Relaxed surfaces of Nb2BeMn3 (P63/mmc)

Miller indices refer to the conventional cell with roughly a = 4.9 Å, c = 7.9 Å. A slab's termination, or an adsorbate's site, needn't be the most stable one. Unless it was free, the lattice is the bulk crystal's, which may come from another functional.

A (10-10) slab (6 Be, 18 Mn and 12 Nb atoms), relaxed in r2SCAN:
36
Lattice="4.826 0 0 0 7.9114 0 0 0 26.1889" pbc="T T F"
Mn 2.456 5.934 7.266
Nb 0.036 4.561 7.585
Nb 0.036 7.306 7.585
Mn 1.381 1.978 7.952
Mn 3.815 1.978 8.052
Be 2.598 3.976 8.889
Be 2.598 7.891 8.889
Mn 3.816 5.934 9.502
Mn 1.457 5.934 9.59
Nb 0.247 0.476 10.229
Mn 2.648 1.978 10.226
Nb 0.247 3.479 10.229
Nb 2.714 4.459 11.67
Mn 0.246 5.934 11.662
Nb 2.714 7.408 11.67
Mn 1.537 1.978 12.362
Mn 3.952 1.978 12.365
Be 0.347 0 13.094
Be 0.347 3.956 13.094
Mn 1.568 5.934 13.823
Mn 3.983 5.934 13.827
Nb 2.806 0.503 14.519
Mn 0.448 1.978 14.526
Nb 2.806 3.452 14.519
Nb 0.447 4.432 15.96
Mn 2.871 5.934 15.963
Nb 0.447 7.435 15.96
Mn 4.064 1.978 16.599
Mn 1.704 1.978 16.687
Be 2.922 0.021 17.301
Be 2.922 3.935 17.301
Mn 1.704 5.934 18.137
Mn 4.139 5.934 18.237
Nb 0.659 0.605 18.605
Nb 0.659 3.351 18.605
Mn 3.064 1.978 18.923

A (10-11) slab (6 Be, 18 Mn and 12 Nb atoms, net moment 1.4 μB), relaxed in r2SCAN with the first 12 atoms held:
36
Lattice="4.826 0 0 2.2395 8.9925 0 0 0 25.4279" pbc="T T F"
Mn 2.516 3.866 11.222
Nb 2.463 6.718 11.151
Be 2.586 1.448 11.537
Nb 4.949 5.17 11.924
Mn 4.896 8.022 11.852
Nb 0.224 0.331 12.559
Mn 1.401 2.847 13.109
Mn 3.818 2.844 13.115
Be 2.586 4.928 13.418
Mn 3.772 7.009 13.727
Mn 6.181 7.012 13.721
Nb 2.71 0.533 14.277
Mn 4.726 5.943 7.292
Nb 4.722 8.711 7.641
Mn 4.929 1.045 7.897
Be 4.946 3.364 8.081
Nb 2.328 7.21 8.291
Nb 2.476 2.342 8.839
Mn 1.264 4.91 9.32
Mn 3.668 4.865 9.327
Be 4.815 6.971 9.675
Mn 1.353 0.048 9.975
Mn 3.786 0.045 9.995
Nb 4.96 2.523 10.527
Nb 5.03 4.697 14.884
Mn 5.111 1.809 14.974
Be 2.608 8.414 15.285
Nb 2.711 3.17 15.674
Mn 2.625 6.032 15.66
Nb 5.045 7.336 16.257
Mn 1.63 0.844 16.941
Mn 3.997 0.772 16.921
Be 5.091 2.974 16.903
Mn 1.483 4.912 17.56
Mn 3.958 4.982 17.57
Nb 2.702 7.432 17.743

A (10-12) slab (8 Be, 24 Mn and 16 Nb atoms), relaxed in r2SCAN:
48
Lattice="4.826 0 0 -0.3469 11.6486 0 0 0 26.1622" pbc="T T F"
Mn 1.364 0.35 7.727
Mn 3.734 0.373 7.706
Nb 0.236 2.946 7.789
Mn 0.042 5.807 8.094
Nb 2.393 9.347 8.32
Be 2.617 2.153 8.844
Be 0.044 8.042 8.869
Mn -0.056 10.397 9.154
Nb 2.454 6.666 9.383
Mn 1.438 4.166 9.597
Mn 3.775 4.11 9.675
Nb 0.224 1.528 10.064
Nb 2.361 11.403 10.306
Mn 1.231 8.868 10.698
Mn 3.66 8.851 10.712
Nb 0.126 6.289 11.022
Mn 2.633 2.555 11.169
Be 2.584 4.937 11.617
Be 0 10.745 11.612
Mn 2.508 7.303 12.125
Nb 0.221 3.536 12.218
Mn 1.533 0.97 12.591
Mn 3.94 0.968 12.584
Nb 2.461 10.047 12.955
Nb 0.126 8.308 13.207
Mn 1.401 5.737 13.572
Mn 3.819 5.738 13.579
Nb 2.712 3.171 13.945
Mn 0.079 11.052 14.038
Be 0.349 1.77 14.545
Be 2.588 7.61 14.551
Mn 0.3 4.152 14.993
Nb 2.807 0.417 15.14
Mn 1.356 9.487 15.465
Mn 3.753 9.504 15.45
Nb 0.226 6.952 15.856
Nb 2.709 5.179 16.098
Mn 3.984 2.597 16.486
Mn 1.495 2.54 16.565
Nb 0.48 0.041 16.779
Mn 2.643 7.958 17.008
Be 0.318 4.554 17.319
Be 2.544 10.313 17.293
Nb 0.194 9.008 17.842
Mn 2.892 0.9 18.068
Nb 2.701 3.759 18.373
Mn 1.569 6.357 18.435
Mn 4.025 6.333 18.457

A (11-20) slab (10 Be, 30 Mn and 20 Nb atoms, net moment 1.1 μB), relaxed in r2SCAN with the first 24 atoms held:
60
Lattice="7.9114 0 0 0 8.5568 0 0 0 25.6497" pbc="T T F"
Nb 0.497 1.137 11.022
Nb 3.458 1.137 11.022
Mn 5.934 2.556 11.027
Be 0 3.985 11.015
Be 3.956 3.985 11.015
Mn 1.978 5.413 11.003
Nb 4.453 6.833 11.007
Nb 7.414 6.833 11.007
Mn 5.934 0.382 12.225
Mn 1.978 3.211 12.216
Mn 5.934 4.654 12.228
Mn 1.978 7.497 12.212
Mn 1.978 1.037 13.414
Nb 4.453 2.457 13.418
Nb 7.414 2.457 13.418
Nb 0.497 5.318 13.433
Nb 3.458 5.318 13.433
Mn 5.934 6.737 13.438
Be 0 8.165 13.426
Be 3.956 8.165 13.426
Mn 5.934 0.277 14.639
Mn 1.978 3.121 14.623
Mn 5.934 4.563 14.636
Mn 1.978 7.392 14.627
Mn 1.978 3.719 7.182
Mn 5.934 4.451 7.175
Mn 5.934 0.823 7.269
Mn 1.978 7.397 7.258
Mn 1.978 1.226 8.459
Mn 5.934 6.86 8.471
Nb 4.405 2.682 8.727
Nb 7.462 2.682 8.727
Be 0.002 8.307 8.672
Be 3.954 8.307 8.672
Nb 0.458 5.469 8.759
Nb 3.498 5.469 8.759
Mn 5.934 0.448 9.776
Mn 1.978 3.313 9.79
Mn 5.934 4.696 9.751
Mn 1.978 7.589 9.754
Nb 0.502 0.996 15.822
Nb 3.454 0.996 15.822
Mn 5.934 2.391 15.832
Be -0.001 3.788 15.816
Be 3.956 3.788 15.816
Mn 1.978 5.201 15.812
Nb 4.44 6.634 15.843
Nb 7.427 6.634 15.843
Mn 5.934 0.221 17.032
Mn 1.978 3.115 17.144
Mn 5.934 4.501 17.141
Mn 1.978 7.328 17.103
Nb 4.43 2.281 18.013
Nb 7.437 2.281 18.013
Be 3.991 8.096 18.001
Be 7.876 8.096 18.001
Nb 0.504 5.076 18.054
Nb 3.452 5.076 18.054
Mn 1.978 0.873 18.374
Mn 5.934 6.653 18.407

A (11-22) slab (12 Be, 36 Mn and 24 Nb atoms), relaxed in r2SCAN:
72
Lattice="8.5568 0 0 -0.1957 9.2651 0 0 0 27.1119" pbc="T T F"
Mn 1.434 5.196 7.274
Mn 4.775 9.074 8.228
Mn 0.814 9.163 8.249
Mn 3.714 4.487 8.272
Mn 7.864 4.456 8.341
Nb 5.774 6.391 8.336
Nb 7.168 1.65 8.383
Be 0.022 6.73 8.545
Be 4.48 2.09 8.641
Nb 1.559 2.55 8.812
Nb 2.879 7.063 8.813
Mn 7.141 8.473 9.291
Mn 5.803 3.837 9.505
Nb 1.552 5.066 10.185
Nb 3.046 0.428 10.265
Mn 7.995 3.168 10.449
Mn 0.773 7.836 10.434
Be 0.165 0.853 10.458
Mn 3.722 3.196 10.496
Be 4.383 5.521 10.486
Mn 5.069 7.818 10.452
Nb 5.935 1.268 10.724
Nb 7.227 5.93 10.748
Mn 1.612 2.535 11.509
Mn 2.953 7.189 11.479
Nb 5.923 3.829 12.27
Nb 7.233 8.444 12.263
Mn 3.792 1.934 12.534
Mn 8.082 1.934 12.542
Be 0.212 4.251 12.507
Mn 0.873 6.578 12.507
Mn 5.146 6.586 12.535
Be 4.362 8.878 12.51
Nb 1.724 0.045 12.777
Nb 3.046 4.668 12.783
Mn 7.332 5.947 13.547
Mn 5.993 1.291 13.563
Nb 1.722 2.569 14.328
Nb 3.043 7.192 14.334
Mn 3.895 0.659 14.603
Mn 8.179 0.651 14.575
Be 4.556 2.986 14.603
Mn 0.975 5.303 14.576
Mn 5.242 5.303 14.568
Be 0.21 7.624 14.6
Nb 7.401 3.408 14.841
Nb 5.896 8.058 14.847
Mn 1.815 0.048 15.631
Mn 3.156 4.702 15.601
Nb 6.097 1.307 16.363
Nb 7.389 5.969 16.386
Be 0.384 1.716 16.625
Mn 1.045 4.041 16.614
Mn 5.329 4.069 16.662
Be 4.603 6.384 16.652
Mn 3.799 8.666 16.676
Mn 8.06 8.684 16.658
Nb 1.721 6.809 16.845
Nb 3.216 2.171 16.926
Mn 7.522 3.4 17.606
Mn 5.988 8.03 17.819
Nb 1.888 0.174 18.297
Nb 3.209 4.687 18.298
Be 0.287 5.147 18.469
Be 4.745 0.507 18.566
Nb 6.157 5.587 18.727
Nb 7.551 0.846 18.775
Mn 1.054 2.75 18.839
Mn 5.46 2.781 18.769
Mn 3.758 7.34 18.861
Mn 8.354 7.429 18.882
Mn 3.334 2.041 19.837

A (20-21) slab (12 Be, 36 Mn and 24 Nb atoms, net moment 0.3 μB), relaxed in r2SCAN with the first 26 atoms held:
72
Lattice="4.826 0 0 2.2395 16.3902 0 0 0 26.6826" pbc="T T F"
Be 2.586 2.704 11.039
Nb 2.463 15.382 11.517
Mn 2.656 0.422 11.9
Mn 1.355 8.621 11.887
Mn 3.772 8.619 11.894
Nb 4.949 11.194 11.852
Be 2.586 6.523 12.071
Mn 1.401 4.426 12.247
Mn 2.516 12.623 12.241
Nb 5.05 1.851 12.289
Mn 3.818 4.424 12.254
Nb 4.949 14.053 12.624
Be 2.586 10.341 13.102
Nb 5.05 6.63 13.58
Nb 2.71 2.442 13.915
Mn 2.656 8.06 13.964
Mn 3.772 16.257 13.957
Mn 6.181 16.258 13.951
Be 2.586 14.16 14.134
Mn 5.103 3.87 14.304
Mn 3.818 12.062 14.317
Mn 6.227 12.064 14.311
Nb 5.05 9.488 14.353
Nb 2.71 5.3 14.688
Be 0.347 1.589 15.166
Nb 5.05 14.267 15.644
Mn 4.953 1.651 7.595
Nb 2.518 0.116 7.65
Mn 3.553 9.692 7.669
Mn 5.995 9.803 7.731
Nb 2.276 12.314 7.933
Mn 4.716 13.783 7.95
Mn 1.19 5.441 7.996
Mn 3.658 5.505 8.066
Be 4.886 7.593 8.202
Nb 2.499 2.853 8.326
Nb 2.35 15.217 8.591
Be 4.785 11.482 9.035
Nb 2.449 7.704 9.423
Nb 4.964 3.495 9.848
Mn 4.879 9.194 9.826
Mn 1.372 0.975 9.851
Mn 3.821 0.957 9.885
Be 4.831 15.287 10.024
Mn 2.531 4.97 10.141
Mn 6.055 13.19 10.141
Nb 2.473 10.623 10.215
Mn 3.668 13.217 10.205
Nb 4.958 6.408 10.567
Mn 1.505 7.478 15.992
Nb 2.7 10.058 15.983
Mn 3.954 7.503 16.051
Mn 2.646 15.704 16.06
Be 5.173 5.402 16.183
Mn 3.963 3.321 16.346
Nb 2.791 0.785 16.407
Mn 1.573 3.319 16.364
Mn 5.116 11.474 16.369
Nb 2.716 12.96 16.768
Be 5.216 9.201 17.167
Nb 2.827 5.53 17.592
Nb 0.464 1.407 17.993
Be 5.117 13.057 17.989
Mn 6.308 15.162 18.142
Mn 5.287 6.923 18.246
Mn 3.93 15.137 18.202
Nb 2.908 8.366 18.277
Mn 3.993 10.877 18.462
Mn 1.609 10.98 18.532
Mn 2.835 2.886 18.595
Nb 5.266 4.195 18.575
Be 2.851 0.653 18.955

A (11-21) slab (10 Be, 30 Mn and 20 Nb atoms, net moment 1.4 μB), relaxed in r2SCAN with the first 24 atoms held:
60
Lattice="8.5568 0 0 4.1806 8.2706 0 0 0 25.8801" pbc="T T F"
Nb 10.085 6.391 10.834
Be 4.376 6.865 10.987
Nb 7.224 7.338 11.139
Mn 7.324 0.49 11.552
Mn 3.708 4.619 11.571
Mn 7.979 4.62 11.568
Nb 3.044 1.9 12.003
Be 8.752 2.378 12.14
Nb 5.905 2.856 12.278
Mn 0.969 0.136 12.712
Mn 5.241 0.137 12.709
Mn 10.181 4.267 12.728
Nb 5.905 5.689 13.141
Be 8.752 6.162 13.293
Nb 11.6 6.636 13.446
Mn 3.798 3.917 13.874
Mn 8.084 3.916 13.878
Mn 7.324 8.058 13.858
Nb 7.42 1.197 14.309
Be 4.572 1.675 14.446
Nb 1.724 2.153 14.584
Mn 6 3.564 15.034
Mn 5.241 7.705 15.015
Mn 9.526 7.704 15.019
Nb 2.844 3.243 7.659
Be 8.57 3.717 7.812
Mn 9.17 1.448 7.939
Nb 5.679 4.272 7.934
Mn 5.211 1.606 7.955
Mn 9.97 5.723 7.953
Nb 5.732 7.117 8.678
Be 8.612 7.591 8.821
Nb 11.422 7.959 9.019
Mn 2.966 1.186 9.144
Mn 3.641 5.324 9.186
Mn 7.906 5.384 9.238
Nb 7.226 2.61 9.758
Be 4.344 3.064 9.855
Nb 10.121 3.539 9.957
Mn 0.885 0.823 10.391
Mn 5.14 0.851 10.399
Mn 5.782 4.955 10.422
Nb 10.279 4.971 15.491
Be 4.613 5.45 15.599
Nb 7.417 5.959 15.749
Mn 3.902 3.223 16.246
Mn 8.178 3.212 16.199
Mn 11.703 7.294 16.165
Nb 3.23 0.498 16.571
Be 8.85 1.013 16.602
Nb 6.123 1.455 16.662
Mn 9.623 7.039 17.42
Mn 1.775 2.745 17.463
Mn 5.291 7.059 17.481
Nb 6.12 4.434 17.616
Be 8.881 4.741 17.797
Nb 3.309 5.099 17.872
Mn 4.481 2.209 18.63
Mn 7.951 2.459 18.592
Mn 7.552 6.614 18.658

A (20-23) slab (14 Be, 42 Mn and 28 Nb atoms, net moment 0.5 μB), relaxed in r2SCAN with the first 29 atoms held:
84
Lattice="4.826 0 0 1.8926 20.3675 0 0 0 26.2667" pbc="T T F"
Nb 2.463 5.632 11.305
Be 2.24 14.984 11.541
Nb 2.116 19.462 11.508
Nb 2.363 10.506 11.574
Nb 4.949 3.968 11.778
Mn 4.896 6.784 12.235
Mn 3.425 16.972 12.229
Mn 5.834 16.976 12.224
Be 4.826 9.219 12.372
Mn 1.401 1.466 12.514
Mn 3.818 1.462 12.519
Mn 4.756 11.654 12.508
Nb 4.703 14.47 12.965
Be 2.586 3.454 13.202
Nb 2.463 7.933 13.169
Nb 4.602 19.344 13.235
Nb 2.363 12.806 13.439
Mn 1.355 5.447 13.885
Mn 3.772 5.443 13.89
Mn 2.31 15.622 13.895
Be 2.24 18.057 14.032
Mn 0.277 0.125 14.169
Mn 1.231 10.3 14.179
Mn 3.64 10.304 14.174
Nb 5.05 2.941 14.626
Nb 4.703 16.771 14.829
Nb 4.949 7.814 14.895
Be 4.826 12.292 14.862
Nb 2.71 1.276 15.099
Mn 4.708 5.578 7.377
Mn 3.225 15.698 7.474
Mn 5.582 15.597 7.553
Be 4.892 2.777 7.774
Nb 4.732 8.235 8.19
Nb 2.492 1.888 8.391
Nb 4.675 13.089 8.428
Be 4.518 17.524 8.463
Nb 2.32 6.653 8.574
Mn 2.348 9.557 8.704
Mn 3.213 19.681 8.801
Mn 5.662 19.723 8.846
Mn 2.233 14.265 9.13
Mn 1.236 4.204 9.18
Mn 3.677 4.152 9.178
Be 2.307 11.879 9.21
Nb 2.091 17.121 9.637
Be 4.807 6.169 9.893
Nb 4.719 10.612 9.881
Nb 4.949 1.64 9.979
Nb 4.607 15.459 10.159
Mn 1.204 8.134 10.583
Mn 3.589 8.147 10.562
Mn 4.538 18.344 10.573
Be 2.573 0.394 10.708
Mn 2.505 2.805 10.851
Mn 3.493 12.996 10.882
Mn 5.915 12.992 10.888
Mn 3.572 14.279 15.517
Mn 5.977 14.282 15.513
Mn 2.65 4.123 15.591
Be 2.609 6.534 15.677
Mn 2.533 8.944 15.823
Mn 3.481 19.122 15.83
Mn 5.859 19.126 15.807
Nb 2.464 11.82 16.243
Nb 5.062 5.29 16.418
Be 0.338 0.719 16.513
Nb 2.342 16.657 16.51
Nb 4.986 10.161 16.763
Be 4.76 15.392 17.19
Mn 1.473 2.713 17.263
Mn 3.941 2.73 17.256
Mn 4.833 13.016 17.272
Mn 1.433 7.56 17.548
Mn 3.887 7.623 17.561
Mn 4.699 17.705 17.689
Nb 2.82 0.222 17.826
Nb 2.725 5.092 17.902
Be 2.558 9.755 17.932
Nb 2.391 14.191 17.975
Nb 2.303 18.997 18.192
Mn 1.491 11.687 18.847
Mn 3.846 11.583 18.928
Mn 0.42 1.19 19.052

A (21-30) slab (14 Be, 42 Mn and 28 Nb atoms), relaxed in r2SCAN:
84
Lattice="7.9114 0 0 0 12.9635 0 0 0 25.4033" pbc="T T F"
Mn 5.934 5.006 7.229
Mn 1.978 10.312 7.443
Mn 1.978 4.189 7.455
Nb 4.543 11.752 7.709
Nb 7.324 11.752 7.709
Mn 5.934 7.605 8.046
Mn 5.934 1.322 8.057
Be 0.017 9.031 8.184
Be 3.938 9.031 8.184
Mn 1.978 12.655 8.396
Nb 0.471 6.312 8.597
Nb 3.485 6.312 8.597
Mn 5.934 9.826 8.959
Nb 4.4 3.556 9.081
Nb 7.467 3.556 9.081
Mn 1.978 2.093 9.155
Mn 1.978 8.53 9.26
Be 3.975 0.626 9.579
Be 7.892 0.626 9.579
Mn 5.934 5.708 9.726
Mn 5.934 12.257 9.67
Mn 1.978 4.402 10.054
Nb 0.479 10.847 10.051
Nb 3.477 10.847 10.051
Mn 5.934 1.565 10.563
Nb 4.469 7.985 10.61
Nb 7.398 7.985 10.61
Mn 1.978 0.176 10.848
Mn 1.978 6.645 10.881
Be 3.962 5.258 11.114
Be 7.905 5.258 11.114
Mn 5.934 10.392 11.323
Mn 5.934 3.875 11.381
Nb 0.499 2.468 11.629
Nb 3.457 2.468 11.629
Mn 1.978 8.919 11.653
Nb 4.465 12.637 12.136
Nb 7.402 12.637 12.136
Mn 5.934 6.139 12.191
Mn 1.978 11.197 12.415
Mn 1.978 4.72 12.454
Be 0 9.817 12.702
Be 3.956 9.817 12.702
Mn 5.934 1.95 12.95
Mn 5.934 8.436 12.989
Mn 1.978 0.531 13.212
Nb 0.509 6.997 13.268
Nb 3.446 6.997 13.268
Nb 4.455 4.202 13.775
Nb 7.413 4.202 13.775
Mn 5.934 10.715 13.751
Mn 1.978 2.795 14.022
Mn 1.978 9.241 14.08
Be 0.007 1.412 14.29
Be 3.949 1.412 14.29
Mn 5.934 0.025 14.522
Mn 5.934 6.494 14.556
Mn 1.978 5.105 14.841
Nb 0.513 11.648 14.793
Nb 3.443 11.648 14.793
Mn 5.934 2.268 15.35
Nb 4.435 8.786 15.352
Nb 7.432 8.786 15.352
Mn 1.978 0.961 15.677
Mn 1.978 7.376 15.734
Be 0.019 6.043 15.825
Be 3.936 6.043 15.825
Mn 5.934 11.104 16.143
Mn 5.934 4.577 16.248
Nb 0.444 3.114 16.323
Nb 3.512 3.114 16.323
Mn 1.978 9.808 16.445
Nb 4.427 0.358 16.807
Nb 7.441 0.358 16.807
Mn 5.934 6.978 17.007
Be 3.973 10.603 17.22
Be 7.894 10.603 17.22
Mn 1.978 5.348 17.347
Mn 1.978 12.029 17.358
Nb 0.587 7.882 17.694
Nb 3.368 7.882 17.694
Mn 5.934 2.481 17.948
Mn 5.934 9.321 17.96
Mn 1.978 1.665 18.175

A (11-23) slab (12 Be, 36 Mn and 24 Nb atoms, net moment 0.6 μB), relaxed in r2SCAN with the first 29 atoms held:
72
Lattice="8.5568 0 0 3.9849 10.7195 0 0 0 25.1267" pbc="T T F"
Mn 5.805 2.744 10.513
Mn 4.954 8.115 10.501
Mn 9.225 8.118 10.498
Nb 7.029 10.013 10.619
Be 4.181 10.385 10.949
Nb 5.905 0.038 11.279
Mn 3.708 1.933 11.4
Mn 7.979 1.936 11.397
Mn 7.128 7.307 11.385
Nb 1.528 3.85 11.497
Be 4.376 4.212 11.839
Nb 7.224 4.574 12.18
Mn 1.624 1.117 12.292
Mn 5.045 6.491 12.277
Mn 9.33 6.488 12.28
Nb 11.405 8.386 12.398
Be 8.557 8.758 12.728
Nb 5.709 9.131 13.058
Mn 3.798 0.309 13.176
Mn 8.084 0.307 13.179
Mn 2.948 5.68 13.164
Nb 5.905 2.223 13.277
Be 8.752 2.585 13.618
Nb 3.044 2.947 13.959
Mn 5.15 4.861 14.06
Mn 9.421 4.864 14.057
Mn 9.985 10.21 14.072
Nb 7.224 6.759 14.178
Be 4.376 7.132 14.508
Mn 2.983 0.23 7.719
Be 8.457 2.659 7.678
Mn 3.703 5.211 7.673
Mn 7.617 5.296 7.744
Nb 5.73 3.052 8.021
Nb 9.905 7.105 8.121
Be 4.236 7.384 8.498
Mn 9.17 9.76 8.511
Mn 9.98 4.436 8.612
Mn 4.88 9.831 8.643
Nb 7.105 7.848 8.749
Nb 7.21 0.882 8.98
Be 4.497 1.211 9.309
Mn 3.607 3.505 9.548
Nb 1.461 1.69 9.577
Mn 7.907 3.598 9.616
Mn 11.326 8.906 9.554
Nb 5.701 5.456 9.757
Be 8.541 5.868 10.051
Nb 2.83 6.186 10.382
Mn 7.332 4.046 14.928
Nb 10.057 7.51 14.851
Mn 3.582 9.366 14.945
Mn 7.872 9.381 14.955
Nb 1.737 0.591 15.054
Be 4.585 0.918 15.408
Nb 7.428 1.313 15.693
Nb 3.051 5.133 15.848
Mn 5.223 3.226 15.908
Mn 9.525 3.278 15.905
Mn 5.762 8.567 15.91
Be 8.653 5.586 16.128
Nb 5.88 5.92 16.484
Nb 9.981 9.621 16.718
Mn 3.154 2.35 16.831
Mn 3.645 7.671 16.797
Mn 7.905 7.707 16.941
Be 4.318 10.09 16.948
Nb 7.152 10.355 17.324
Nb 7.576 3.694 17.365
Mn 5.558 1.411 17.705
Mn 0.917 1.512 17.768
Mn 10.142 6.589 17.756
